Relaxed point defects in CuI (F-43m)

Each is one defect in a periodic cell, named by the atoms that it adds and removes. Nearby atoms may have rearranged, and its site needn't be the most stable one. Unless it was free, the lattice is the bulk crystal's, which may come from another functional.

Te in place of one I atom (Cu32I31Te, charge -1), loosely relaxed in r2SCAN+rVV10:
64
Lattice="0 11.8885 0 -11.8885 0 0 0 0 11.8885" pbc="T T T"
Cu -9.163 0.101 0.045
Cu -11.783 2.736 0.044
Cu -3.07 5.952 0.004
Cu -5.938 8.822 0.006
Cu -0.019 9.075 0.008
Cu -2.807 11.869 0.009
Cu -5.946 5.944 0.051
Cu -11.726 0.174 0.167
I -1.504 4.451 1.445
I -7.442 10.388 1.443
I -4.455 1.478 1.456
I -10.413 7.435 1.457
I -7.534 4.359 1.572
I -4.351 7.538 1.573
I -1.6 10.287 1.612
Te -10.216 1.673 1.659
Cu -11.802 0.087 2.752
Cu -5.942 5.948 2.807
Cu -2.967 2.97 2.969
Cu -0.013 5.942 2.979
Cu -8.923 8.925 2.968
Cu -5.949 11.876 2.978
I -7.481 1.537 4.382
I -10.353 4.408 4.381
I -1.561 7.499 4.363
I -4.391 10.329 4.363
I -1.493 1.463 4.458
I -4.475 4.472 4.453
I -7.419 7.417 4.452
I -10.428 10.399 4.459
Cu -3.077 0.007 5.928
Cu -5.931 2.872 5.939
Cu -0.021 3.075 5.936
Cu -2.863 5.939 5.933
Cu -9.018 5.958 5.939
Cu -11.883 8.816 5.929
Cu -5.952 9.027 5.934
Cu -8.817 11.871 5.937
Cu -0.009 5.946 5.962
Cu -5.94 11.879 5.962
I -10.411 1.481 7.413
I -7.431 4.46 7.411
I -4.467 7.425 7.406
I -1.494 10.397 7.412
I -4.368 1.567 7.515
I -1.594 4.368 7.53
I -10.321 7.524 7.513
I -7.526 10.296 7.53
Cu -0.003 5.951 8.805
Cu -5.941 11.886 8.806
Cu -8.916 2.974 8.922
Cu -2.975 8.915 8.916
Cu -0.001 0.002 9.014
Cu -5.943 5.949 8.978
I -1.569 1.563 10.312
I -4.392 4.399 10.323
I -7.492 7.502 10.324
I -10.331 10.32 10.312
I -7.422 1.462 10.394
I -10.427 4.472 10.393
I -1.487 7.425 10.408
I -4.464 10.402 10.41
Cu -5.955 3.073 11.88
Cu -8.816 5.938 11.879

Te in place of one I atom (Cu32I31Te, charge +1, atomic moments summing to 1.8 μB), relaxed in r2SCAN+rVV10:
64
Lattice="0 11.8885 0 -11.8885 0 0 0 0 11.8885" pbc="T T T"
Cu -5.951 5.937 0.016
Cu -3.063 5.941 -0.001
Cu -0.017 8.991 0.004
Cu -2.902 11.873 0.005
Cu -9.091 0.091 0.085
Cu -11.798 2.802 0.084
Cu -11.699 0.19 0.152
I -4.473 1.483 1.468
I -1.473 4.445 1.455
I -10.407 7.419 1.467
I -7.445 10.418 1.456
I -7.521 4.37 1.567
I -4.372 7.523 1.552
I -1.563 10.328 1.571
Te -10.228 1.665 1.663
Cu -11.794 0.095 2.788
Cu -5.947 5.946 2.85
Cu -2.968 2.971 2.967
Cu -0.008 5.943 3.025
Cu -8.921 8.922 2.966
Cu -5.948 11.882 3.031
I -7.494 1.552 4.379
I -10.341 4.399 4.379
I -7.425 7.428 4.45
I -1.568 7.499 4.364
I -4.392 10.321 4.364
I -1.484 1.468 4.453
I -4.464 4.466 4.451
I -10.423 10.406 4.453
Cu -5.938 0 5.95
Cu -3.079 0.003 5.93
Cu -5.938 2.883 5.941
Cu -0.02 3.076 5.93
Cu -2.877 5.942 5.939
Cu -9.009 5.955 5.94
Cu -11.885 8.811 5.929
Cu -5.948 9.011 5.939
Cu -8.814 11.871 5.931
Cu -0.003 5.95 5.953
I -10.404 1.488 7.393
I -7.428 4.466 7.415
I -4.471 7.419 7.406
I -1.498 10.392 7.399
I -4.373 1.566 7.511
I -1.584 4.364 7.516
I -10.325 7.519 7.511
I -7.527 10.304 7.514
Cu -0.006 5.939 8.808
Cu -5.952 11.883 8.807
Cu -8.92 2.969 8.914
Cu -2.981 8.91 8.906
Cu -0.004 11.886 8.91
Cu -5.944 5.946 8.992
I -1.519 1.519 10.348
I -4.383 4.383 10.32
I -7.507 7.509 10.318
I -10.368 10.371 10.345
I -7.43 1.468 10.396
I -10.422 4.459 10.398
I -1.485 7.422 10.399
I -4.468 10.406 10.398
Cu -5.958 3.066 11.88
Cu -8.823 5.933 11.878
Cu -5.951 8.832 11.885

Te in place of one I atom (Cu32I31Te, atomic moments summing to 0.9 μB), relaxed in r2SCAN+rVV10:
64
Lattice="0 11.8885 0 -11.8885 0 0 0 0 11.8885" pbc="T T T"
Cu -9.142 0.097 0.009
Cu -11.793 2.761 0.008
Cu -5.954 5.938 0.036
Cu -3.051 5.943 0.006
Cu -5.948 8.847 0.002
Cu -0.01 9.014 0.008
Cu -2.877 11.882 0.01
Cu -11.714 0.192 0.108
I -1.466 4.42 1.44
I -7.476 10.429 1.433
I -4.467 1.49 1.46
I -10.403 7.427 1.462
Te -10.239 1.658 1.641
I -7.532 4.363 1.578
I -4.371 7.526 1.551
I -1.572 10.32 1.574
Cu -11.793 0.101 2.803
Cu -5.947 5.949 2.84
Cu -2.965 2.975 2.975
Cu -0.01 5.939 2.984
Cu -8.917 8.932 2.97
Cu -5.955 11.879 2.981
I -1.561 7.493 4.348
I -4.406 10.324 4.34
I -7.486 1.54 4.376
I -10.355 4.406 4.378
I -1.5 1.461 4.465
I -4.466 4.471 4.454
I -7.426 7.431 4.451
I -10.426 10.401 4.462
Cu -5.94 2.881 5.939
Cu -0.023 3.077 5.936
Cu -2.864 5.946 5.938
Cu -9.015 5.958 5.938
Cu -11.886 8.792 5.934
Cu -5.951 9.031 5.939
Cu -8.814 11.876 5.937
Cu -3.133 11.887 5.935
Cu -0.013 5.958 5.964
Cu -5.932 11.875 5.963
I -10.404 1.493 7.397
I -7.431 4.465 7.413
I -4.467 7.431 7.405
I -1.509 10.393 7.391
I -4.381 1.578 7.519
I -1.591 4.366 7.526
I -10.319 7.52 7.517
I -7.532 10.304 7.527
Cu -0.005 5.946 8.807
Cu -5.948 11.887 8.807
Cu 0 0.003 8.917
Cu -8.918 2.975 8.92
Cu -2.976 8.917 8.915
Cu -5.942 5.95 8.975
I -1.56 1.526 10.298
I -4.385 4.395 10.32
I -7.494 7.511 10.32
I -10.37 10.333 10.297
I -7.425 1.474 10.393
I -10.419 4.472 10.394
I -1.486 7.424 10.404
I -4.469 10.41 10.402
Cu -5.957 3.084 11.877
Cu -8.808 5.939 11.877

Te in place of one I atom (Cu32I31Te, charge +2, atomic moments summing to 0.9 μB), loosely relaxed in r2SCAN+rVV10:
64
Lattice="0 11.8885 0 -11.8885 0 0 0 0 11.8885" pbc="T T T"
Cu -5.957 3.058 0.003
Cu -8.83 5.933 0.004
Cu -5.947 5.94 0.012
Cu -3.064 5.936 -0.001
Cu -0.007 8.98 0
Cu -2.91 11.881 0.001
Cu -9.094 0.082 0.079
Cu -11.675 0.215 0.105
Cu -11.811 2.797 0.076
I -4.469 1.479 1.468
I -1.468 4.444 1.464
I -10.408 7.421 1.469
I -4.372 7.522 1.545
I -7.444 10.423 1.464
I -1.533 10.358 1.549
I -7.504 4.385 1.572
Te -10.247 1.646 1.651
Cu -11.793 0.097 2.821
Cu -5.94 5.952 2.867
Cu -5.945 -0.001 3.038
Cu -2.971 2.967 2.968
Cu -0.003 5.947 3.032
Cu -8.922 8.921 2.967
I -7.494 1.55 4.375
I -10.343 4.399 4.375
I -4.466 4.459 4.448
I -7.432 7.425 4.448
I -1.56 7.502 4.359
I -4.39 10.328 4.357
I -1.493 1.464 4.455
I -10.424 10.4 4.456
Cu -5.934 0.002 5.944
Cu -3.096 0.003 5.938
Cu -5.95 2.884 5.936
Cu -0.024 3.071 5.931
Cu -9.008 5.942 5.936
Cu -2.89 5.947 5.937
Cu -0.002 5.954 5.947
Cu -11.885 8.799 5.937
Cu -5.943 8.998 5.938
Cu -8.82 11.87 5.932
I -10.403 1.49 7.393
I -7.427 4.466 7.419
I -4.471 7.419 7.421
I -1.497 10.395 7.393
I -4.394 1.568 7.504
I -1.582 4.375 7.509
I -10.324 7.498 7.504
I -7.516 10.31 7.506
Cu -0.011 5.938 8.824
Cu -5.951 11.878 8.822
Cu -8.921 2.969 8.917
Cu -2.977 8.915 8.905
Cu -0.005 11.886 8.916
Cu -5.948 5.942 8.995
I -1.526 1.529 10.336
I -4.389 4.381 10.323
I -7.508 7.5 10.323
I -10.36 10.367 10.336
I -7.422 1.477 10.398
I -10.412 4.469 10.4
I -1.488 7.425 10.401
I -4.465 10.405 10.401
Cu -5.954 8.83 11.885
